Relaxed surfaces of TiSbNi (F-43m)

Miller indices refer to the conventional cell with roughly a = 5.8 Å. A slab's termination, or an adsorbate's site, needn't be the most stable one. Unless it was free, the lattice is the bulk crystal's, which may come from another functional.

A (111) slab (5 Ni, 5 Sb and 5 Ti atoms), relaxed in LDA with the first 7 atoms held:
15
Lattice="4.1127 0 0 -2.0564 3.5617 0 0 0 29.8112" pbc="T T F"
Ni 0 0 11.548
Ti 0 2.374 12.387
Sb 0 0 14.066
Ni 0 2.374 14.906
Ti 2.056 1.187 15.745
Sb 0 2.374 17.424
Ni 2.056 1.187 18.264
Sb 0 2.374 7.289
Ni 2.056 1.187 8.244
Ti 0 0 8.968
Sb 2.056 1.187 10.69
Ti 0 0 19.144
Sb 2.056 1.187 20.793
Ni 0 0 21.679
Ti 0 2.374 22.253

A (110) slab (8 Ni, 8 Sb and 8 Ti atoms), relaxed in LDA:
24
Lattice="4.1127 0 0 0 5.8163 0 0 0 29.0946" pbc="T T F"
Sb 0 2.992 7.15
Ti 0 0.073 7.473
Ni 2.056 1.466 7.514
Ti 2.056 2.895 9.362
Ni 0 4.338 9.403
Sb 2.056 5.777 9.425
Sb 0 2.892 11.443
Ni 2.056 1.443 11.468
Ti 0 5.813 11.465
Ti 2.056 2.89 13.514
Ni 0 4.34 13.512
Sb 2.056 5.796 13.523
Ni 2.056 1.432 15.583
Sb 0 2.888 15.572
Ti 0 5.798 15.58
Ti 2.056 2.905 17.63
Ni 0 4.351 17.627
Sb 2.056 5.801 17.652
Ni 2.056 1.429 19.691
Sb 0 2.869 19.669
Ti 0 5.803 19.733
Ti 2.056 2.981 21.621
Ni 0 4.374 21.581
Sb 2.056 0.084 21.944

A (331) slab (10 Ni, 10 Sb and 10 Ti atoms), relaxed in LDA with the first 12 atoms held:
30
Lattice="4.1127 0 0 2.0564 8.9635 0 0 0 27.3763" pbc="T T F"
Sb 4.113 3.774 11.353
Ni 2.056 2.359 11.687
Ti 4.113 0.944 12.02
Sb 2.056 7.076 12.687
Ni 4.113 5.661 13.021
Ti 2.056 4.246 13.355
Sb 2.056 1.415 14.022
Ni 0 0 14.355
Ti 4.113 7.548 14.689
Sb 4.113 4.718 15.356
Ni 2.056 3.302 15.69
Ti 4.113 1.887 16.023
Sb 4.113 2.822 7.3
Ni 2.056 1.463 7.908
Ti 4.113 0.1 8.147
Sb 2.056 6.231 8.496
Ni 4.113 4.755 9.041
Ti 2.056 3.4 9.316
Sb 2.056 0.444 10.073
Ni 2.056 7.998 10.375
Ti 4.113 6.565 10.637
Sb 2.056 7.999 16.693
Ni 4.113 6.597 17.017
Ti 2.056 5.191 17.371
Sb 2.056 2.281 18.014
Ni 4.113 0.875 18.38
Ti 4.113 8.443 18.639
Ni 2.056 4.251 19.498
Sb 4.113 5.792 19.524
Ti 4.113 2.981 19.715

A (100) slab (10 Ni, 10 Sb and 10 Ti atoms), relaxed in LDA:
30
Lattice="5.8163 0 0 0 5.8163 0 0 0 29.2407" pbc="T T F"
Ni 1.454 4.362 7.79
Sb 3.04 0.132 8.609
Sb 5.684 2.777 8.609
Ti 2.875 2.94 8.973
Ti 0.033 5.784 8.973
Ni 1.454 1.454 10.286
Ni 4.362 4.362 10.286
Ti 0.005 2.914 11.639
Ti 2.903 5.81 11.639
Sb 2.906 2.909 11.755
Sb 0.002 5.815 11.755
Ni 4.362 1.454 13.189
Ni 1.454 4.362 13.201
Ti 0.001 0 14.62
Sb 2.911 0 14.62
Ti 2.907 2.908 14.62
Sb 5.813 2.908 14.62
Ni 1.454 1.454 16.04
Ni 4.362 4.362 16.051
Sb 0.002 0.001 17.486
Sb 2.906 2.907 17.486
Ti 2.903 0.006 17.601
Ti 0.005 2.902 17.601
Ni 4.362 1.454 18.955
Ni 1.454 4.362 18.954
Ti 0.033 0.032 20.268
Ti 2.875 2.876 20.268
Sb 5.684 3.04 20.631
Sb 3.04 5.685 20.631
Ni 1.454 1.454 21.451
